Relaxed point defects in WO2F2 (Pmc21)

Each is one defect in a periodic cell, named by the atoms that it adds and removes. Nearby atoms may have rearranged, and its site needn't be the most stable one. Unless it was free, the lattice is the bulk crystal's, which may come from another functional.

Se in place of one F atom (F19O20SeW10, charge +2, atomic moments summing to 0.7 μB), loosely relaxed in r2SCAN+rVV10:
50
Lattice="6.4589 0 -7.6695 -6.4589 7.7552 0 6.4589 3.8776 7.6695" pbc="T T T"
O 0.492 7.809 -5.843
Se 2.099 7.799 -5.074
F -1.891 7.909 -4.302
F 1.779 4.02 -4.058
O 6.525 1.917 -3.964
F 4.636 3.884 -4.048
O -0.072 5.839 -3.951
F 4.56 7.779 -4.038
W 6.462 3.676 -3.891
W -0.158 7.569 -3.819
O 6.445 3.853 -2.056
O -0.019 7.78 -2.084
O 6.425 7.756 -2.052
O -0.018 3.853 -2.046
F 8.259 7.621 -0.257
F -4.588 7.711 -0.311
F -1.805 7.713 -0.28
O 0.031 1.932 -0.157
F -1.812 3.754 -0.213
F 1.806 3.815 -0.233
F 8.306 3.84 -0.187
F 1.795 7.632 -0.246
F 4.66 7.736 -0.226
O 6.508 1.954 -0.088
F 4.658 3.756 -0.101
W 6.476 4.077 -0.144
O -0.038 5.825 -0.111
O 6.427 5.812 -0.134
O 6.544 9.732 -0.09
W -0.008 4.085 0
W 0.003 7.962 0.048
W 6.471 7.983 0.041
F 11.272 3.783 0.387
O 0.006 3.884 1.795
O 6.53 3.881 1.778
O -0.055 7.767 1.798
O 6.467 7.773 1.792
W 6.392 3.665 3.59
F 1.82 3.981 3.642
F 4.574 3.974 3.632
F 1.762 7.837 3.605
F 4.642 7.855 3.596
O -0.043 5.788 3.743
O 6.441 5.789 3.711
O -0.106 9.679 3.674
W -0.034 7.538 3.874
W 6.439 7.531 3.861
F 8.187 3.899 3.951
O 6.214 3.871 5.607
W 6.489 4.072 7.346

Ti in place of one W atom (F20O20TiW9, charge -2), loosely relaxed in r2SCAN+rVV10:
50
Lattice="6.4589 0 -7.6695 -6.4589 7.7552 0 6.4589 3.8776 7.6695" pbc="T T T"
O 0.002 7.822 -5.764
F 1.835 3.925 -4.111
F 4.631 3.956 -4.068
O -0.002 5.763 -4.004
O 6.457 1.939 -3.938
W -0.003 7.527 -3.933
F -1.855 7.803 -3.895
F 1.85 7.805 -3.885
W 6.464 3.682 -3.847
O -0.004 3.852 -2.115
O 6.465 3.869 -2.087
O -0.005 7.709 -2.067
O 6.472 7.745 -2.129
F 4.636 3.762 -0.269
F 8.294 3.754 -0.266
F -1.852 3.965 -0.276
F 1.848 3.968 -0.276
F 4.648 7.643 -0.311
F 8.29 7.646 -0.299
O 6.46 1.906 -0.169
F 11.147 3.845 -0.187
O -0.003 5.821 -0.151
O 6.47 5.766 -0.159
F -4.688 7.734 -0.191
F -1.858 7.69 -0.195
F 1.858 7.688 -0.206
O -0.002 2.1 -0.092
W -0.003 7.873 -0.094
O 6.466 9.676 -0.116
Ti 0.001 0.271 0.044
W -0.002 3.997 0.013
W 6.467 4.013 -0.008
W 6.468 7.952 -0.043
O 6.46 3.865 1.747
O 0.005 7.749 1.732
O 6.465 7.726 1.725
O -0.001 3.95 1.795
F 4.629 7.797 3.547
F 1.839 3.946 3.599
F 4.635 3.95 3.565
F 8.284 3.956 3.568
F -1.828 7.824 3.567
F 1.846 7.831 3.559
O 0.012 5.811 3.689
O 6.46 5.796 3.667
O 0.004 9.681 3.69
W 0.009 7.567 3.76
W 6.46 7.553 3.804
W 6.461 3.684 3.86
O 6.457 3.887 5.582

Ti in place of one W atom (F20O20TiW9), loosely relaxed in r2SCAN+rVV10:
50
Lattice="6.4589 0 -7.6695 -6.4589 7.7552 0 6.4589 3.8776 7.6695" pbc="T T T"
O 6.459 1.297 -6.521
O 0.005 7.807 -5.849
F 4.657 3.983 -4.165
O 6.457 1.959 -3.964
F 1.822 4.018 -4.046
O -0.019 5.846 -4.029
W 6.469 3.704 -3.869
F -1.848 7.911 -3.933
F 1.823 7.891 -3.903
W -0.016 7.591 -3.822
O -0.017 3.816 -2.07
O 6.467 3.91 -2.119
O 6.497 7.755 -2.086
O -0.033 7.736 -2.039
F 11.126 3.969 -0.482
F -4.692 7.788 -0.471
F 8.278 3.739 -0.322
F 4.647 3.928 -0.326
F 4.676 7.597 -0.261
F 8.318 7.75 -0.252
O 6.372 1.996 -0.177
F -1.696 3.428 -0.222
F 1.696 3.429 -0.247
O 0.006 5.833 -0.206
O 6.568 5.852 -0.168
F -1.851 7.635 -0.221
F 1.78 7.726 -0.22
W 6.481 4.103 -0.056
O 6.414 9.672 -0.102
W 0.001 4.113 -0.033
W 6.485 7.927 -0.002
W -0.047 8.013 -0.023
O 6.463 3.913 1.689
O 0.01 3.984 1.717
O -0.037 7.819 1.74
O 6.488 7.769 1.761
F 1.823 3.963 3.509
F 4.653 3.994 3.46
F 8.278 3.974 3.461
F 1.821 7.863 3.527
O 6.477 5.849 3.616
F -1.814 7.842 3.601
F 4.643 7.858 3.579
O 0.017 5.834 3.673
O -0.003 9.701 3.695
W 6.464 3.7 3.761
W 0.009 7.582 3.822
W 6.462 7.578 3.812
O 6.457 3.998 5.481
Ti 6.444 3.859 7.485

Ti in place of one W atom (F20O20TiW9, charge +2), loosely relaxed in r2SCAN+rVV10:
50
Lattice="6.4589 0 -7.6695 -6.4589 7.7552 0 6.4589 3.8776 7.6695" pbc="T T T"
O 5.176 0.149 -5.953
F 1.212 7.729 -4.985
F 1.844 4.231 -4.151
F 4.776 4.021 -4.099
O 6.403 1.878 -3.942
W 6.568 3.631 -3.871
O -0.202 5.8 -3.864
W -0.088 7.537 -3.673
F -1.866 7.871 -3.372
O 6.629 3.846 -2.09
O 0.611 7.703 -2.088
O 6.681 7.816 -2.071
O 0.191 3.698 -2.049
F 11.004 3.832 -1
F -1.484 7.6 -0.565
F 4.725 3.767 -0.393
F 4.78 7.851 -0.355
F -1.573 3.578 -0.263
F 1.962 3.543 -0.214
O 6.481 5.889 -0.184
F 8.385 7.697 -0.16
F 8.349 3.917 -0.143
W 6.51 4.139 -0.125
O 0.248 5.746 -0.143
O 0.189 9.705 -0.119
O 6.633 9.839 -0.081
W 0.202 4.024 -0.001
F 2.049 7.669 0.016
W 0.232 7.966 0.038
W 6.579 8.025 0.005
F 0.199 1.619 0.059
O 6.39 3.925 1.681
O 10.588 4.651 1.716
O 6.483 7.838 1.741
O 0.134 3.834 1.764
O -0.014 7.744 1.76
F 8.471 3.799 3.223
F 1.903 7.892 3.449
F 1.931 3.774 3.545
W 6.654 3.663 3.573
O 6.795 5.809 3.571
F 4.751 7.601 3.649
O 0.062 9.689 3.606
O 0.207 5.776 3.748
F -1.69 7.751 3.688
F 4.868 4.073 3.804
W 0.136 7.521 3.852
W 6.582 7.521 3.852
O 6.97 3.899 5.426
Ti 6.235 3.848 7.04

Ti in place of one W atom (F20O20TiW9, charge -1, atomic moments summing to 0.8 μB), loosely relaxed in r2SCAN+rVV10:
50
Lattice="6.4589 0 -7.6695 -6.4589 7.7552 0 6.4589 3.8776 7.6695" pbc="T T T"
Ti 6.463 0.063 -7.588
O 0.004 7.866 -5.781
F 1.833 3.921 -4.078
F 4.639 3.959 -4.113
O 0.009 5.759 -3.999
F -1.85 7.791 -3.955
O 6.449 1.94 -3.891
W -0.003 7.523 -3.9
F 1.844 7.812 -3.935
W 6.458 3.682 -3.834
O -0.002 3.799 -2.073
O 6.463 3.932 -2.088
O -0.016 7.706 -2.083
O 6.484 7.704 -2.108
F 4.648 3.819 -0.266
F 8.293 3.776 -0.274
F -1.839 3.932 -0.302
F 1.833 3.951 -0.292
F 4.659 7.628 -0.294
F -1.847 7.695 -0.255
F 1.818 7.698 -0.265
F 8.3 7.659 -0.275
O 6.445 1.969 -0.206
F 11.142 3.766 -0.205
F -4.678 7.647 -0.213
O 0.005 2.031 -0.053
O 6.493 5.806 -0.125
O -0.011 5.853 -0.118
W -0.018 7.965 -0.07
O 6.463 9.649 -0.097
W -0.005 4.091 -0.02
W 6.477 4.052 0.008
W 6.477 7.914 -0.007
O -0.011 3.853 1.742
O -0.009 7.827 1.712
O 6.471 3.866 1.756
O 6.469 7.725 1.755
F 1.817 3.945 3.543
F 1.832 7.832 3.522
F 4.645 3.947 3.559
F 8.279 3.965 3.578
O 0.005 5.82 3.625
F -1.814 7.838 3.554
F 4.638 7.81 3.58
O 6.455 5.803 3.664
W 6.463 7.548 3.823
W 0.01 7.571 3.795
O 0.013 9.686 3.759
W 6.463 3.69 3.882
O 6.453 3.958 5.601

Ti in place of one W atom (F20O20TiW9, charge +1, atomic moments summing to 0.8 μB), loosely relaxed in r2SCAN+rVV10:
50
Lattice="6.4589 0 -7.6695 -6.4589 7.7552 0 6.4589 3.8776 7.6695" pbc="T T T"
O 6.506 1.252 -6.415
O 0.052 7.787 -5.94
F 4.647 3.934 -4.188
F -1.796 7.821 -4.158
F 1.824 3.975 -4.042
F 1.785 7.843 -4.025
O 6.435 1.904 -3.949
W 6.449 3.658 -3.866
O 0.001 5.822 -3.925
W -0.018 7.561 -3.719
O 6.429 3.846 -2.11
O 6.535 7.788 -2.057
O -0.006 3.785 -2.041
O -0.086 7.764 -1.989
F 1.648 0.584 -0.514
F 8.276 3.694 -0.376
F 11.253 4.509 -0.43
F 4.66 4.023 -0.292
F -1.702 3.512 -0.213
F 1.719 3.495 -0.234
O 0.021 5.869 -0.18
O 6.636 5.887 -0.206
F -1.883 7.63 -0.205
F 4.714 7.611 -0.238
F 1.727 7.81 -0.21
F 8.349 7.814 -0.21
O 6.297 2.012 -0.062
W 6.499 4.137 -0.086
O 6.427 9.717 -0.129
W 0.013 4.149 -0.029
W 6.516 7.945 0.02
W -0.093 8.028 0.068
O 0.019 3.947 1.722
O 6.528 3.981 1.669
O -0.079 7.742 1.797
O 6.506 7.783 1.779
F 4.661 3.933 3.375
F 1.805 3.899 3.531
F 8.288 3.905 3.493
F 1.817 7.792 3.529
F 4.671 7.826 3.578
O 0.001 9.629 3.554
W 6.464 3.615 3.669
O 0.011 5.778 3.747
O 6.485 5.791 3.672
F -1.813 7.788 3.679
W 6.475 7.52 3.845
W 0.014 7.528 3.867
O 6.405 3.761 5.426
Ti 6.445 3.861 7.332

Sb in place of one W atom (F20O20SbW9, charge -1), loosely relaxed in r2SCAN+rVV10:
50
Lattice="6.4589 0 -7.6695 -6.4589 7.7552 0 6.4589 3.8776 7.6695" pbc="T T T"
O 0.036 7.754 -5.797
F 1.82 3.883 -4.144
F 4.623 3.974 -4.048
O 0.046 5.761 -4.003
F -1.841 7.781 -3.955
O 6.423 1.924 -3.922
W 0.01 7.527 -3.917
F 1.847 7.866 -3.894
W 6.446 3.666 -3.837
O 0.003 3.854 -2.105
O 6.45 3.874 -2.065
O -0.021 7.665 -2.08
O 6.456 7.753 -2.133
F 8.285 3.79 -0.254
F -1.842 3.895 -0.262
F 1.848 3.947 -0.251
F 1.844 7.647 -0.258
F 4.632 7.661 -0.315
F 8.264 7.655 -0.306
O 6.477 1.905 -0.172
F 4.635 3.752 -0.24
F -4.589 7.715 -0.189
F -1.845 7.68 -0.208
O 6.446 9.715 -0.176
O 0.032 2.061 -0.141
F 11.059 3.882 -0.137
O -0.018 5.783 -0.124
O 6.443 5.798 -0.143
W 0.001 7.881 -0.083
W 6.447 7.943 -0.058
Sb 0.011 0.161 -0.04
W 0.002 3.982 0.032
W 6.458 4.035 -0.019
O 0.026 7.753 1.728
O 6.446 7.771 1.693
O -0.006 3.902 1.814
O 6.462 3.866 1.753
F -1.806 7.863 3.539
F 4.635 7.855 3.54
F 1.819 3.93 3.627
F 4.628 3.923 3.563
F 8.272 4.012 3.583
F 1.844 7.835 3.567
O 0.007 5.807 3.688
O 6.408 5.809 3.654
O 0.035 9.711 3.687
W 6.456 3.703 3.816
W 0.014 7.554 3.757
W 6.452 7.57 3.825
O 6.442 3.891 5.591

Sb in place of one W atom (F20O20SbW9, charge +1), loosely relaxed in r2SCAN+rVV10:
50
Lattice="6.4589 0 -7.6695 -6.4589 7.7552 0 6.4589 3.8776 7.6695" pbc="T T T"
O 6.406 1.375 -6.646
O -0.027 7.798 -5.898
F 4.658 3.988 -4.175
F 1.81 4.05 -4.088
O 6.467 1.976 -3.988
O -0.008 5.879 -4.044
F -1.823 7.936 -3.962
F 1.823 7.917 -4.003
W 6.462 3.72 -3.857
W 0 7.622 -3.811
O -0.004 3.836 -2.074
O 6.431 3.93 -2.097
O 6.498 7.662 -2.09
O 0.015 7.749 -2.047
F 11.041 3.703 -0.355
F 1.7 3.401 -0.256
F 8.253 3.772 -0.295
F 4.615 3.858 -0.28
F -4.604 7.65 -0.317
F -1.813 7.621 -0.253
F 4.665 7.598 -0.265
O 6.485 9.608 -0.306
O 6.393 1.991 -0.193
F -1.667 3.438 -0.223
O 0.047 5.845 -0.186
F 8.31 7.604 -0.237
F 1.803 7.729 -0.209
O 6.484 5.817 -0.098
W 6.443 4.049 -0.04
W 0.027 4.121 -0.016
W 6.484 7.834 -0.019
W -0.019 8.003 -0.01
O 6.443 3.849 1.728
O 0.038 3.987 1.729
O 6.47 7.842 1.731
O -0.033 7.87 1.75
F 4.643 4.007 3.507
F 8.267 4.017 3.487
F 1.804 7.911 3.534
F 1.816 3.998 3.561
O 0 5.838 3.622
O 6.457 5.895 3.561
F -1.799 7.914 3.602
F 4.647 7.916 3.568
W 6.458 3.754 3.749
W 0.006 7.573 3.819
W 6.458 7.623 3.818
O 0.006 9.77 3.82
O 6.459 4.189 5.515
Sb -0.013 11.528 7.418

Sb in place of one W atom (F20O20SbW9, charge +3), loosely relaxed in r2SCAN+rVV10:
50
Lattice="6.4589 0 -7.6695 -6.4589 7.7552 0 6.4589 3.8776 7.6695" pbc="T T T"
O -0.392 7.361 -5.826
F 1.666 7.83 -4.256
O 6.256 1.902 -4.089
W 6.305 3.631 -4.023
F 1.69 3.805 -3.87
W -0.103 7.408 -3.947
F 4.659 7.884 -3.851
F 4.513 3.973 -3.788
O -0.019 5.68 -3.724
F -1.901 7.699 -3.692
O 6.518 3.864 -2.102
O 6.522 7.709 -2.089
O 0.186 7.807 -2.107
O 0.088 2.984 -1.879
O 0.989 1.889 -1.825
F -1.866 3.808 -0.51
O 0.107 5.68 -0.397
W 6.406 7.959 -0.375
O 6.478 9.798 -0.415
F 4.56 3.765 -0.266
W 6.365 4.094 -0.309
F -1.738 7.53 -0.277
W 0.053 7.952 -0.277
O 6.446 1.932 -0.202
O 6.325 5.848 -0.174
F 4.59 7.794 -0.196
W -0.102 4.003 -0.041
F 1.842 7.64 0
F 1.656 3.471 0.099
F 8.154 3.872 0.079
F 8.162 7.673 0.082
Sb -6.169 7.771 0.122
F -4.36 7.933 0.422
F -0.379 1.804 0.466
O 6.176 3.729 1.698
O -0.086 7.676 1.693
O 6.249 7.909 1.75
O -0.359 4.009 1.762
W 6.401 3.654 3.436
O 6.308 5.742 3.356
F 1.665 3.855 3.466
W -0.026 7.518 3.478
W 6.358 7.488 3.451
F 8.176 4.001 3.72
O -0.069 5.788 3.657
F 1.786 7.785 3.67
O 0.038 9.681 3.683
F 4.668 7.769 4.109
F 4.744 3.861 4.2
O 6.693 4.519 5.877

Sb in place of one W atom (F20O20SbW9, atomic moments summing to 0.8 μB), loosely relaxed in r2SCAN+rVV10:
50
Lattice="6.4589 0 -7.6695 -6.4589 7.7552 0 6.4589 3.8776 7.6695" pbc="T T T"
O 0.036 7.742 -5.793
F 1.823 3.891 -4.14
F 4.631 3.97 -4.102
O 0.051 5.767 -4
O 6.422 1.945 -3.936
W 0.015 7.531 -3.92
F -1.828 7.796 -3.944
F 1.843 7.884 -3.894
W 6.44 3.683 -3.805
O 0.011 3.908 -2.079
O 6.437 3.881 -2.054
O -0.01 7.658 -2.061
O 6.475 7.739 -2.141
F 8.274 3.81 -0.255
F -1.831 3.896 -0.286
F 1.838 3.907 -0.26
F 4.649 7.645 -0.328
F 8.279 7.64 -0.3
F 1.842 7.732 -0.263
F 4.636 3.802 -0.222
F -1.841 7.734 -0.242
F -4.592 7.752 -0.18
O 6.462 9.671 -0.171
O 0.004 1.987 -0.116
O 6.462 1.967 -0.149
F 11.05 3.868 -0.109
O -0.003 5.808 -0.14
O 6.457 5.813 -0.136
W -0.001 7.951 -0.112
W 0.002 3.809 0.003
W 6.457 4.056 0.016
W 6.461 7.891 -0.048
O 0.011 7.711 1.687
O 6.451 7.749 1.705
O 6.468 3.902 1.783
O -0.012 3.958 1.751
F -1.801 7.847 3.519
F 1.828 7.844 3.511
F 4.647 7.854 3.544
F 1.8 3.926 3.579
F 4.629 3.942 3.568
F 8.262 3.996 3.619
O 0.009 5.795 3.685
O 6.421 5.824 3.715
O 0.015 9.71 3.692
W 6.448 3.694 3.834
W 0.013 7.542 3.753
W 6.46 7.58 3.83
O 6.422 3.885 5.615
Sb 6.461 3.909 7.625

Sb in place of one W atom (F20O20SbW9, charge +2, atomic moments summing to 0.9 μB), loosely relaxed in r2SCAN+rVV10:
50
Lattice="6.4589 0 -7.6695 -6.4589 7.7552 0 6.4589 3.8776 7.6695" pbc="T T T"
O 6.337 1.278 -6.585
O -0.07 7.829 -5.968
F 4.658 3.971 -4.219
F 1.772 7.899 -4.168
F 1.814 4.072 -4.079
F -1.796 7.896 -4.073
O 6.452 1.956 -3.968
O -0.004 5.887 -3.993
W 6.453 3.711 -3.873
W -0.002 7.619 -3.727
O 0.015 3.821 -2.061
O 6.402 3.937 -2.109
O 6.532 7.62 -2.053
O 0.036 7.748 -1.996
F 8.238 3.744 -0.339
F 11.044 3.79 -0.317
F 4.602 3.895 -0.284
O 6.524 9.603 -0.34
O 6.347 1.99 -0.188
F -1.627 3.398 -0.208
F 1.706 3.366 -0.243
O 0.068 5.865 -0.152
F -1.815 7.6 -0.239
F 4.69 7.607 -0.246
F 8.337 7.599 -0.198
F -4.648 7.834 -0.237
W 6.432 4.039 -0.083
O 6.504 5.812 -0.067
F 1.785 7.773 -0.14
W 0.05 4.135 -0.031
W 6.511 7.805 -0.001
W -0.036 8.009 0.063
O 6.451 3.812 1.701
O 0.061 3.941 1.716
O 6.482 7.874 1.743
O -0.073 7.909 1.811
F 4.644 4.006 3.475
F 8.28 3.997 3.465
O 6.474 5.901 3.515
F 1.793 7.915 3.545
F 1.808 3.971 3.567
O -0.001 5.825 3.617
F 4.666 7.93 3.584
W 6.462 3.748 3.659
F -1.797 7.91 3.685
W 6.47 7.617 3.824
W 0.008 7.554 3.858
O 0.003 9.778 3.858
O 6.462 4.289 5.444
Sb -0.022 11.475 7.238

Nb in place of one W atom (F20NbO20W9, charge -1), loosely relaxed in r2SCAN+rVV10:
50
Lattice="6.4589 0 -7.6695 -6.4589 7.7552 0 6.4589 3.8776 7.6695" pbc="T T T"
O 0.014 7.8 -5.778
F 1.828 3.924 -4.088
F 4.636 3.948 -4.087
O 0.004 5.769 -3.954
F -1.837 7.805 -3.973
F 1.845 7.81 -3.953
O 6.458 1.93 -3.948
W 6.461 3.671 -3.846
W 0.003 7.523 -3.847
O 0 3.856 -2.081
O 6.458 3.868 -2.087
O -0.006 7.739 -2.06
O 6.464 7.74 -2.091
F 4.635 3.785 -0.279
F 8.281 3.788 -0.281
F 11.067 3.793 -0.262
F -1.838 3.932 -0.257
F 1.843 3.937 -0.256
F 4.645 7.648 -0.268
F 8.285 7.64 -0.266
F -4.598 7.678 -0.274
O 6.459 5.803 -0.158
F -1.832 7.694 -0.233
F 1.836 7.698 -0.244
O 6.46 1.942 -0.143
O 0.003 2.091 -0.108
O 0.002 5.851 -0.147
O 6.469 9.663 -0.117
Nb 0.006 0.249 0.038
W 0.002 4.076 0.014
W 6.459 4.052 -0.023
W 0 7.935 -0.024
W 6.466 7.932 0.001
O 6.457 3.893 1.732
O 0.005 7.764 1.749
O 0 3.956 1.784
O 6.465 7.744 1.762
F 4.639 3.934 3.531
F 8.28 3.938 3.534
F 1.829 3.942 3.584
F -1.82 7.816 3.571
F 1.831 7.819 3.57
F 4.638 7.804 3.574
O 0.006 5.806 3.702
O 6.46 5.79 3.688
O 0.003 9.663 3.669
W 6.46 3.663 3.812
W 6.462 7.54 3.837
W 0.005 7.555 3.819
O 6.457 3.859 5.543

Nb in place of one W atom (F20NbO20W9, charge +1), loosely relaxed in r2SCAN+rVV10:
50
Lattice="6.4589 0 -7.6695 -6.4589 7.7552 0 6.4589 3.8776 7.6695" pbc="T T T"
O 0.138 7.735 -5.99
W 6.579 3.678 -4.187
F 1.914 4.012 -4.166
F -1.707 7.904 -4.191
O 0.042 5.796 -4.078
F 1.916 7.799 -4.095
O 6.611 1.939 -4.039
F 4.769 3.946 -3.901
W 0.092 7.549 -3.913
O 6.59 3.895 -2.087
O 0.313 3.976 -2.114
O 6.603 7.631 -2.093
O 0.044 7.703 -2.14
O 0.244 2.029 -0.279
W 6.546 3.716 -0.34
W 0.226 3.792 -0.333
F 4.633 7.475 -0.304
F -1.802 7.782 -0.309
F 1.822 8.022 -0.282
O 6.357 1.973 -0.221
F -1.613 3.989 -0.212
O 6.071 9.588 -0.21
O 4.754 10.155 -0.204
O 6.775 5.826 -0.135
O 0.14 5.878 -0.142
W 6.463 7.559 -0.147
F 8.169 8.269 -0.07
F 8.359 3.776 0.013
Nb 12.415 3.952 -0.013
F 2.021 4.095 -0.005
F 4.779 4.198 -0.049
W 0.027 7.632 -0.046
F 10.798 4.892 0.171
O 0.113 3.839 1.717
O 0.012 7.801 1.73
O 6.523 3.838 1.826
O 6.351 7.635 1.763
F 1.903 7.84 3.514
W 6.608 3.686 3.564
O 0.071 5.831 3.582
W 6.554 7.57 3.591
F 1.921 4.023 3.748
F -1.725 7.885 3.65
O 0.129 9.696 3.732
F 8.409 3.969 3.831
O 6.617 5.826 3.757
W 0.092 7.567 3.762
F 4.746 7.787 3.924
F 4.841 4.001 4.027
F 6.731 3.824 5.745

Nb in place of one W atom (F20NbO20W9, charge +3), loosely relaxed in r2SCAN+rVV10:
50
Lattice="6.4589 0 -7.6695 -6.4589 7.7552 0 6.4589 3.8776 7.6695" pbc="T T T"
O 5.596 1.791 -6.185
O 0.126 8.032 -5.93
F 2.035 3.822 -4.327
F 4.707 3.927 -4.295
O 0.358 5.849 -4.208
F -1.632 7.696 -4.076
F 1.948 8.039 -4.067
W 0.191 7.539 -3.852
W 6.443 3.638 -3.789
O 6.463 1.899 -3.698
F 4.644 7.788 -3.729
O 0.699 4.008 -2.19
O 6.5 3.99 -2.085
O 6.585 7.83 -2.055
O 0.157 7.513 -2.036
F -1.391 3.237 -0.664
F 0.705 1.707 -0.549
W 0.313 3.943 -0.481
F 8.225 3.724 -0.277
F 4.67 3.808 -0.322
F -1.826 7.517 -0.312
W 6.488 7.969 -0.272
F 10.739 4.023 -0.186
Nb 12.562 3.97 -0.164
O 6.491 5.886 -0.152
F 4.661 7.77 -0.206
O -0.046 9.619 -0.217
W -0.035 7.893 -0.13
O 6.471 9.81 -0.071
W 6.453 4.134 -0.018
O -0.027 5.586 -0.047
F 1.765 7.545 0.01
F 8.292 7.782 0.037
F 1.95 3.761 0.321
O -0.205 2.906 1.533
O 6.449 3.908 1.73
O 6.345 7.728 1.716
O -0.177 7.728 1.755
F 1.656 3.92 3.189
F 4.633 4.023 3.52
W 6.666 7.541 3.47
F 8.243 3.901 3.607
O -0.009 5.792 3.627
W -0.029 7.532 3.589
F 1.781 7.842 3.639
O -0.068 9.675 3.608
O 6.526 5.811 3.664
W 6.424 3.655 3.752
F 4.998 8.016 4.102
O 6.343 3.78 5.565

Nb in place of one W atom (F20NbO20W9, atomic moments summing to 0.8 μB), loosely relaxed in r2SCAN+rVV10:
50
Lattice="6.4589 0 -7.6695 -6.4589 7.7552 0 6.4589 3.8776 7.6695" pbc="T T T"
O 0.008 7.85 -5.799
F 1.821 3.945 -4.077
F 4.642 3.949 -4.114
O 6.456 1.918 -3.983
O 0.004 5.795 -3.972
F -1.83 7.816 -3.982
F 1.832 7.825 -3.966
W 6.46 3.678 -3.856
W 0.001 7.544 -3.796
O -0.005 3.834 -2.072
O 6.46 3.839 -2.101
O 6.466 7.722 -2.073
O -0.007 7.742 -2.032
F 4.643 3.795 -0.288
F 8.278 3.801 -0.292
F 11.067 3.751 -0.284
F -1.834 3.928 -0.287
F 1.83 3.928 -0.288
F -4.6 7.64 -0.288
F 4.648 7.645 -0.253
F 8.284 7.638 -0.251
O 6.46 5.807 -0.161
F -1.821 7.706 -0.212
F 1.826 7.703 -0.224
O 6.463 1.965 -0.129
O -0.003 2.066 -0.063
O 0 5.87 -0.115
O 6.468 9.655 -0.093
Nb 0.004 0.17 -0.008
W -0.002 4.115 -0.037
W 6.462 4.061 -0.019
W 6.466 7.913 0.009
W 0.002 7.97 0.016
O -0.004 3.888 1.742
O 6.463 3.901 1.737
O 6.466 7.736 1.773
O 0.005 7.789 1.779
F 1.82 3.94 3.549
F 4.647 3.931 3.518
F 8.279 3.937 3.524
F -1.812 7.813 3.591
F 1.827 7.814 3.588
F 4.644 7.822 3.582
O 0.007 5.786 3.688
O 6.461 5.796 3.685
O 0.007 9.663 3.715
W 6.463 3.661 3.797
W 0.007 7.542 3.839
W 6.461 7.538 3.825
O 6.459 3.917 5.537

Nb in place of one W atom (F20NbO20W9, charge +2, atomic moments summing to 0.8 μB), loosely relaxed in r2SCAN+rVV10:
50
Lattice="6.4589 0 -7.6695 -6.4589 7.7552 0 6.4589 3.8776 7.6695" pbc="T T T"
O 0.075 7.749 -6.013
W 6.592 3.674 -4.197
F 1.915 4.029 -4.218
F -1.71 7.906 -4.171
O 6.605 1.934 -4.058
O 0.044 5.81 -4.081
F 1.895 7.815 -4.134
F 4.791 3.965 -3.915
W 0.085 7.56 -3.881
O 6.6 3.832 -2.082
O 0.353 3.96 -2.128
O 0.058 7.693 -2.116
O 6.565 7.674 -2.042
O 0.313 2.039 -0.264
W 6.565 3.64 -0.341
W 0.278 3.846 -0.338
F 4.668 7.398 -0.285
F -1.802 7.704 -0.291
O 4.69 10.126 -0.254
O 6.311 1.909 -0.21
F -1.566 3.952 -0.233
F 1.815 8.012 -0.241
O 5.945 9.709 -0.234
F 4.834 4.225 -0.054
O 0.168 5.85 -0.147
O 6.909 5.761 -0.132
W 6.499 7.441 -0.135
F 8.116 8.329 -0.075
F 8.385 3.641 -0.021
F 2.075 4.105 -0.023
Nb 12.403 4.128 -0.01
W 0.022 7.617 -0.017
F 10.763 4.988 0.233
O 0.15 3.852 1.706
O 6.337 7.687 1.721
O 6.562 3.816 1.801
O 0.007 7.755 1.758
W 6.591 3.683 3.543
O 0.085 5.838 3.643
W 6.563 7.591 3.587
F 1.887 7.865 3.571
O 6.611 5.85 3.693
F -1.735 7.877 3.674
O 0.099 9.696 3.725
F 1.925 4.022 3.762
W 0.079 7.571 3.787
F 8.373 3.978 3.884
F 4.76 7.812 3.92
F 4.821 4.029 3.953
F 6.612 3.834 5.734

Hf in place of one W atom (F20HfO20W9, charge -2), loosely relaxed in r2SCAN+rVV10:
50
Lattice="6.4589 0 -7.6695 -6.4589 7.7552 0 6.4589 3.8776 7.6695" pbc="T T T"
O -0.006 7.796 -5.7
F 1.833 3.929 -4.118
F 4.626 3.943 -4.085
O 0.002 5.763 -3.968
O 6.453 1.932 -3.941
W 6.46 3.674 -3.86
W -0.001 7.526 -3.895
F -1.853 7.795 -3.802
F 1.85 7.803 -3.818
O 6.446 3.848 -2.096
O -0.004 3.874 -2.115
O 6.46 7.745 -2.126
O 0.01 7.736 -2.01
F 4.617 3.762 -0.279
F 8.287 3.793 -0.296
F 1.852 4.034 -0.278
F -1.85 4.072 -0.266
F 4.632 7.61 -0.291
F 8.286 7.593 -0.295
F 10.998 3.81 -0.213
O 6.444 5.758 -0.199
F -4.563 7.702 -0.226
O 6.474 1.933 -0.135
O -0.02 2.177 -0.124
O 0.021 5.878 -0.143
F -1.843 7.758 -0.106
F 1.89 7.764 -0.135
W 0.019 7.876 -0.077
W 6.459 7.886 -0.054
O 6.461 9.626 -0.137
Hf -0.01 0.187 -0.027
W 0.001 4.023 0.014
W 6.455 3.993 -0.043
O 6.458 3.895 1.724
O 6.464 7.704 1.717
O 0.009 3.977 1.799
O 0.032 7.744 1.773
F 4.634 3.936 3.509
F 8.289 3.948 3.516
F 4.633 7.805 3.542
F 1.839 3.928 3.609
F -1.826 7.818 3.593
F 1.859 7.82 3.622
O 0.013 5.794 3.707
O 6.46 5.8 3.666
O 0.012 9.677 3.651
W 6.463 3.674 3.777
W 0.014 7.549 3.753
W 6.461 7.556 3.809
O 6.45 3.88 5.511
